Relaxed structures from a DFT study of N on O's site in amorphous InGaZnO4 (cooled at 270 K/ps)

They can include metastable forms and reference structures, such as a clean host or a free molecule. Learned potentials proposed many of the starting structures, and made any amorphous part.

A periodic cell (24 Ga, 24 In, 1 N, 95 O and 24 Zn atoms, charge -1), relaxed in r2SCAN:
168
Lattice="13.0094 0 0 0 13.0094 0 0 0 13.0094" pbc="T T T"
O 7.342 2.558 0.113
O 6.831 10.247 0.065
O 8.87 7.949 0.219
O 3.076 2.807 0.315
Ga 8.237 11.438 0.377
O 11.8 3.654 0.523
O 3.289 6.061 0.554
Zn 3.803 8.082 0.581
O 12.797 9.998 0.741
In 5.338 5.576 0.849
O 11.836 12.548 0.996
O 7.426 5.38 1.101
O 8.614 0.068 1.181
Zn 10.603 7.385 1.196
O 5.579 7.57 1.429
In 7.311 8.802 1.499
O 4.171 0.823 1.637
In 10.93 10.677 1.687
O 1.572 12.253 1.829
Ga 10.87 4.193 1.939
O 0.868 6.872 1.958
O 8.731 10.39 2.011
O 10.062 5.819 2.142
Zn 0.321 8.756 2.098
O 3.619 9.172 2.141
In 7.318 3.417 2.155
O 5.122 4.011 2.223
O 1.05 1.951 2.419
In 3.087 2.633 2.359
Zn 2.592 5.916 2.435
O 9.48 3.026 2.46
O 11.245 8.652 2.518
In 2.747 10.913 2.679
In 12.866 0.189 2.808
Zn 7.966 0.311 2.951
Zn 8.564 6.119 3.223
O 6.803 1.831 3.318
Ga 4.813 8.303 3.323
O 6.58 12.043 3.319
In 5.186 0.5 3.397
O 2.17 4.277 3.445
O 12.13 4.441 3.395
O 6.551 8.886 3.468
Zn 0.127 6.197 3.62
O 4.105 6.576 3.63
O 1.194 9.747 3.558
O 11.331 11.536 3.565
Ga 0.337 3.071 3.652
Zn 7.537 10.51 3.778
O 7.366 4.844 3.941
Zn 5.403 5.024 3.895
O 11.821 1.762 3.964
Ga 10.039 2.127 3.987
O 3.824 11.932 4.108
O 3.651 1.749 4.284
O 8.979 7.763 4.28
Ga 10.786 8.265 4.283
O 9.236 0.543 4.378
O 11.685 6.707 4.772
N 0.652 12.773 4.756
Zn 2.437 0.28 4.862
Ga 2.089 8.82 4.897
Ga 10.12 12.034 4.861
O 1.43 7.129 4.986
O 3.956 9.035 4.955
Zn 10.848 5.028 5.146
O 8.821 10.768 5.196
In 12.892 10.933 5.212
O 0.959 2.697 5.373
O 9.779 3.322 5.365
Zn 3.185 6.195 5.433
O 11.805 9.248 5.421
In 2.995 3.28 5.553
O 4.613 4.555 5.565
Zn 8.037 4.175 5.69
Zn 12.589 0.932 5.865
Ga 8.231 7.331 5.939
In 4.162 11.02 5.972
O 1.576 10.012 6.215
O 9.163 5.794 6.3
O 6.463 6.941 6.265
Zn 12.759 7.662 6.336
O 11.22 12.333 6.308
O 6.132 10.329 6.528
O 2.077 4.932 6.625
O 3.21 12.756 6.596
Ga 7.962 10.431 6.772
O 11.688 4.606 6.898
O 6.917 3.47 7.072
Zn 10.463 2.948 7.197
In 0.47 3.666 7.184
O 4.009 6.812 7.169
In 5.212 8.485 7.166
O 8.345 8.672 7.241
In 5.675 5.174 7.3
O 12.257 1.969 7.5
O 2.666 2.312 7.648
O 11.291 7.689 7.591
O 3.705 9.939 7.732
Zn 10.197 12.616 7.892
O 1.097 7.811 7.962
Ga 1.728 9.558 8.046
Ga 2.606 0.488 8.107
In 10.524 5.881 8.079
O 8.643 11.477 8.103
O 9.641 1.46 8.228
In 2.377 6.248 8.338
O 12.984 10.35 8.47
In 7.813 2.376 8.599
O 9.409 4.114 8.713
O 4.304 4.648 8.913
Zn 11.845 8.831 8.924
Ga 2.95 3.438 9.065
O 1.272 4.467 9.054
O 6.916 5.859 9.082
In 7.764 7.955 9.118
O 1.089 0.198 9.162
O 6.802 0.643 9.281
Zn 11.482 1.627 9.298
O 5.7 8.327 9.328
O 3.785 12.884 9.355
Zn 3.926 10.889 9.457
Ga 12.954 11.805 9.551
O 9.362 6.815 9.655
O 11.263 12.675 9.66
O 11.839 5.836 9.892
O 2.32 9.836 9.853
In 7.719 11.768 9.896
Ga 8.397 4.974 9.995
Ga 5.297 0.247 10.248
In 5.223 6.226 10.311
O 3.164 6.714 10.294
O 7.318 3.41 10.381
Ga 0.003 4.575 10.441
O 8.024 9.638 10.448
O 5.64 11.34 10.396
O 12.098 2.986 10.526
O 2.671 2.735 10.685
O 11.138 8.659 10.756
Zn 1.526 1.166 10.896
Ga 2.612 8.392 10.95
Ga 10.743 6.693 11.086
In 6.032 9.355 11.348
O 12.827 11.217 11.321
O 5.153 1.417 11.671
Ga 6.175 3.003 11.746
O 9.236 5.396 11.663
O 6.601 7.102 11.721
Zn 9.502 9.265 11.669
O 8.084 12.611 11.748
O 5.1 4.559 11.899
O 0.951 5.001 11.93
O 4.1 8.907 11.919
In 11.082 12.528 11.896
O 12.909 0.922 11.996
O 10.18 1.439 12.028
Zn 12.642 9.235 11.955
In 2.885 4.404 12.1
O 1.228 8.14 12.077
O 2.554 12.968 12.096
Ga 11.787 2.4 12.288
Ga 8.5 1.181 12.732
Ga 8.051 6.349 12.671
O 11.624 6.905 12.698
O 9.971 10.866 12.665
Ga 3.708 1.104 12.911
Zn 0.521 6.546 13.005
In 0.796 12.085 12.993

A periodic cell (24 Ga, 24 In, 1 N, 95 O and 24 Zn atoms, charge -1), relaxed in HSE06:
168
Lattice="13.0094 0 0 0 13.0094 0 0 0 13.0094" pbc="T T T"
O 6.829 10.253 0.044
O 7.346 2.554 0.1
O 8.85 7.946 0.222
O 3.082 2.797 0.329
Ga 8.235 11.441 0.363
O 11.786 3.641 0.535
O 3.299 6.051 0.544
Zn 3.829 8.087 0.568
O 12.767 9.986 0.746
In 5.334 5.566 0.847
O 11.846 12.544 1.007
O 7.409 5.354 1.057
O 8.563 0.065 1.179
Zn 10.587 7.372 1.194
O 5.592 7.557 1.403
In 7.293 8.815 1.471
O 4.164 0.819 1.65
In 10.925 10.677 1.687
O 1.562 12.217 1.834
Ga 10.865 4.192 1.948
O 0.868 6.87 1.954
O 8.718 10.393 1.994
In 7.318 3.423 2.142
Zn 0.304 8.752 2.102
O 3.644 9.192 2.121
O 5.133 4.017 2.217
O 10.052 5.812 2.154
O 1.042 1.937 2.429
In 3.064 2.615 2.366
Zn 2.6 5.915 2.426
O 9.478 3.031 2.473
O 11.222 8.65 2.519
In 2.752 10.903 2.689
In 12.871 0.175 2.817
Zn 7.948 0.318 2.964
O 6.785 1.842 3.29
Zn 8.576 6.126 3.261
Ga 4.81 8.311 3.314
In 5.177 0.514 3.405
O 2.178 4.267 3.431
O 12.131 4.431 3.401
O 6.547 8.893 3.428
O 6.574 12.072 3.438
Zn 0.138 6.185 3.622
O 4.119 6.584 3.618
O 1.204 9.737 3.553
O 11.318 11.528 3.562
Ga 0.327 3.053 3.66
Zn 7.54 10.51 3.766
O 7.372 4.84 3.937
Zn 5.404 5.013 3.894
O 11.821 1.755 3.963
Ga 10.044 2.13 3.991
O 3.817 11.93 4.107
O 3.639 1.748 4.288
O 8.982 7.762 4.314
Ga 10.786 8.262 4.284
O 9.248 0.544 4.362
O 11.697 6.714 4.769
N 0.641 12.761 4.757
Zn 2.434 0.259 4.88
Ga 2.09 8.817 4.899
O 3.948 9.053 4.931
Ga 10.116 12.033 4.862
O 1.451 7.122 4.97
Zn 10.865 5.033 5.166
O 8.814 10.776 5.203
In 12.893 10.923 5.192
O 0.965 2.703 5.375
O 9.789 3.318 5.372
Zn 3.196 6.192 5.427
O 11.798 9.256 5.413
In 2.996 3.279 5.551
O 4.612 4.549 5.567
Zn 8.046 4.174 5.691
Zn 12.568 0.921 5.867
Ga 8.243 7.331 5.973
In 4.197 11.019 5.957
O 1.539 9.986 6.215
O 9.177 5.794 6.306
O 6.478 6.941 6.304
Zn 12.756 7.676 6.34
O 11.201 12.343 6.31
O 6.134 10.314 6.533
O 2.086 4.917 6.63
O 3.214 12.728 6.605
Ga 7.963 10.432 6.776
O 11.699 4.615 6.914
O 6.923 3.48 7.083
Zn 10.462 2.959 7.209
In 0.471 3.67 7.175
O 4.015 6.815 7.158
In 5.214 8.481 7.185
In 5.67 5.172 7.301
O 8.346 8.679 7.262
O 12.259 1.982 7.501
O 2.687 2.306 7.65
O 11.296 7.685 7.602
O 3.704 9.937 7.7
O 1.115 7.798 7.946
Zn 10.185 12.628 7.903
Ga 1.722 9.548 8.039
Ga 2.62 0.487 8.106
In 10.532 5.883 8.089
O 8.629 11.485 8.11
O 9.636 1.474 8.245
In 2.389 6.245 8.323
O 12.987 10.343 8.501
In 7.807 2.377 8.6
O 9.407 4.127 8.71
O 4.297 4.655 8.903
Zn 11.819 8.842 8.932
O 1.269 4.467 9.042
Ga 2.945 3.445 9.057
O 6.905 5.862 9.092
In 7.764 7.955 9.13
O 1.105 0.191 9.164
O 6.801 0.648 9.283
Zn 11.496 1.627 9.302
O 5.714 8.339 9.318
Zn 3.932 10.895 9.424
O 3.794 12.889 9.356
O 9.36 6.82 9.644
Ga 12.964 11.809 9.562
O 11.277 12.677 9.67
O 2.338 9.832 9.829
O 11.831 5.824 9.903
In 7.71 11.77 9.896
Ga 8.39 4.979 9.985
Ga 5.301 0.25 10.248
In 5.22 6.226 10.31
O 3.182 6.74 10.257
O 7.317 3.41 10.373
Ga 0.01 4.575 10.438
O 8.018 9.642 10.446
O 5.646 11.343 10.382
O 12.103 2.988 10.54
O 2.669 2.751 10.681
O 11.127 8.656 10.769
Zn 1.54 1.163 10.899
Ga 2.619 8.398 10.935
Ga 10.736 6.687 11.089
In 6.029 9.363 11.331
O 12.841 11.235 11.337
O 9.22 5.418 11.647
O 5.155 1.417 11.672
Ga 6.18 3.008 11.742
O 6.598 7.113 11.694
Zn 9.495 9.277 11.672
O 8.083 12.611 11.737
O 5.093 4.556 11.893
O 0.971 5.008 11.915
O 4.106 8.911 11.903
In 11.1 12.53 11.906
O 12.911 0.926 12.004
O 1.228 8.145 12.049
Zn 12.645 9.243 11.956
O 10.186 1.419 12.053
In 2.885 4.382 12.117
O 2.555 12.979 12.118
Ga 11.783 2.398 12.294
Ga 8.495 1.173 12.729
Ga 8.03 6.356 12.659
O 11.615 6.897 12.698
O 9.973 10.884 12.665
Ga 3.724 1.102 12.922
Zn 0.52 6.554 12.99
In 0.797 12.109 13.002

A periodic cell (24 Ga, 24 In, 96 O and 24 Zn atoms), relaxed in r2SCAN:
168
Lattice="13.0094 0 0 0 13.0094 0 0 0 13.0094" pbc="T T T"
Zn 0.543 6.569 0
O 7.357 2.58 0.119
O 6.85 10.259 0.078
O 8.882 7.956 0.242
O 3.069 2.798 0.338
Ga 8.259 11.444 0.376
O 11.88 3.612 0.594
O 3.295 6.064 0.576
Zn 3.797 8.087 0.573
O 12.82 10.02 0.757
In 5.353 5.596 0.861
O 11.8 12.562 0.998
O 7.448 5.412 1.141
O 8.564 0.077 1.196
Zn 10.62 7.386 1.205
O 5.572 7.592 1.445
In 7.322 8.812 1.51
O 4.183 0.817 1.658
In 10.944 10.681 1.7
O 1.512 12.259 1.882
Ga 10.915 4.193 1.967
O 0.872 6.895 1.973
O 8.746 10.418 2.042
Zn 0.333 8.776 2.119
O 3.58 9.165 2.145
In 7.342 3.424 2.161
O 5.122 4.024 2.237
O 10.114 5.819 2.174
In 3.157 2.673 2.378
O 1.122 1.909 2.522
O 9.519 3.025 2.475
Zn 2.592 5.943 2.455
O 11.251 8.67 2.528
In 2.751 10.924 2.658
In 12.823 0.244 2.757
Zn 7.966 0.3 2.986
Zn 8.565 6.113 3.192
O 6.821 1.84 3.317
Ga 4.81 8.317 3.318
In 5.201 0.518 3.419
O 12.166 4.423 3.445
O 2.155 4.283 3.461
O 6.543 8.918 3.466
O 6.594 12.073 3.536
Zn 0.125 6.217 3.629
O 4.109 6.588 3.643
O 1.171 9.813 3.589
O 11.434 11.588 3.583
Ga 0.445 3.122 3.686
Zn 7.568 10.506 3.8
O 7.381 4.838 3.946
Zn 5.422 5.043 3.911
O 11.856 1.726 4.015
Ga 10.065 2.134 4.003
O 3.764 11.982 4.106
O 3.687 1.79 4.307
O 8.966 7.757 4.266
Ga 10.769 8.259 4.285
O 9.278 0.539 4.378
O 0.655 12.788 4.749
Zn 2.445 0.36 4.844
O 11.689 6.718 4.783
Ga 2.092 8.861 4.907
O 3.952 9.084 4.942
Ga 10.159 12.04 4.863
O 1.437 7.169 4.982
Zn 10.856 5.037 5.163
O 8.887 10.761 5.204
In 12.878 10.92 5.21
O 1.012 2.609 5.412
O 9.803 3.321 5.38
Zn 3.188 6.217 5.44
O 11.76 9.259 5.432
In 3.049 3.276 5.636
O 4.632 4.577 5.582
Zn 8.053 4.177 5.697
Zn 12.528 1.012 5.845
Ga 8.235 7.332 5.936
In 4.182 11.065 5.963
O 1.549 10.077 6.208
O 9.177 5.802 6.309
O 6.467 6.956 6.267
Zn 12.758 7.677 6.342
O 11.323 12.353 6.282
O 6.147 10.358 6.534
O 2.073 4.941 6.612
O 3.07 12.737 6.581
Ga 7.985 10.445 6.769
O 11.708 4.615 6.909
O 6.934 3.481 7.083
Zn 10.474 2.976 7.228
In 0.488 3.673 7.2
O 4.014 6.835 7.167
In 5.22 8.508 7.168
O 8.353 8.682 7.233
In 5.698 5.195 7.315
O 12.281 1.981 7.529
O 11.307 7.702 7.609
O 2.721 2.326 7.68
O 3.705 9.968 7.707
O 1.122 7.841 7.932
Zn 10.252 12.622 7.885
Ga 1.732 9.592 8.043
Ga 2.611 0.501 8.131
In 10.538 5.894 8.091
O 8.691 11.491 8.091
O 9.666 1.46 8.222
In 2.387 6.269 8.341
O 12.989 10.373 8.478
In 7.832 2.381 8.605
O 9.425 4.12 8.726
O 4.313 4.676 8.922
Zn 11.849 8.854 8.937
Ga 2.974 3.457 9.1
O 1.293 4.48 9.062
O 6.927 5.877 9.095
In 7.78 7.968 9.114
O 1.109 0.216 9.199
O 6.831 0.649 9.295
Zn 11.488 1.647 9.323
O 5.714 8.347 9.33
O 3.834 12.884 9.32
Zn 3.959 10.891 9.447
Ga 12.975 11.82 9.573
O 9.372 6.822 9.666
O 11.281 12.69 9.663
O 2.338 9.861 9.846
O 11.853 5.84 9.902
In 7.751 11.777 9.887
Ga 8.407 4.984 10.006
Ga 5.321 0.254 10.255
In 5.23 6.247 10.322
O 3.173 6.745 10.291
O 7.325 3.42 10.384
O 5.669 11.349 10.399
Ga 0.022 4.587 10.453
O 8.042 9.647 10.451
O 12.122 2.994 10.554
O 2.686 2.743 10.712
O 11.152 8.666 10.77
Zn 1.535 1.181 10.931
Ga 2.626 8.42 10.949
Ga 10.757 6.701 11.095
O 12.823 11.224 11.336
In 6.05 9.371 11.354
O 5.165 1.419 11.683
O 9.245 5.406 11.677
O 6.601 7.109 11.749
Zn 9.513 9.267 11.677
O 8.155 12.613 11.741
Ga 6.185 3.014 11.751
O 5.108 4.568 11.919
O 0.969 5.019 11.941
O 4.115 8.928 11.923
In 11.068 12.535 11.89
O 12.92 0.918 12.024
Zn 12.653 9.243 11.969
O 10.195 1.458 12.056
In 2.896 4.406 12.131
O 1.252 8.169 12.094
O 2.563 12.963 12.127
Ga 11.807 2.404 12.313
Ga 8.509 1.194 12.744
Ga 8.062 6.36 12.683
O 11.641 6.91 12.707
O 9.99 10.858 12.686
Ga 3.723 1.104 12.93
In 0.795 12.085 13.006
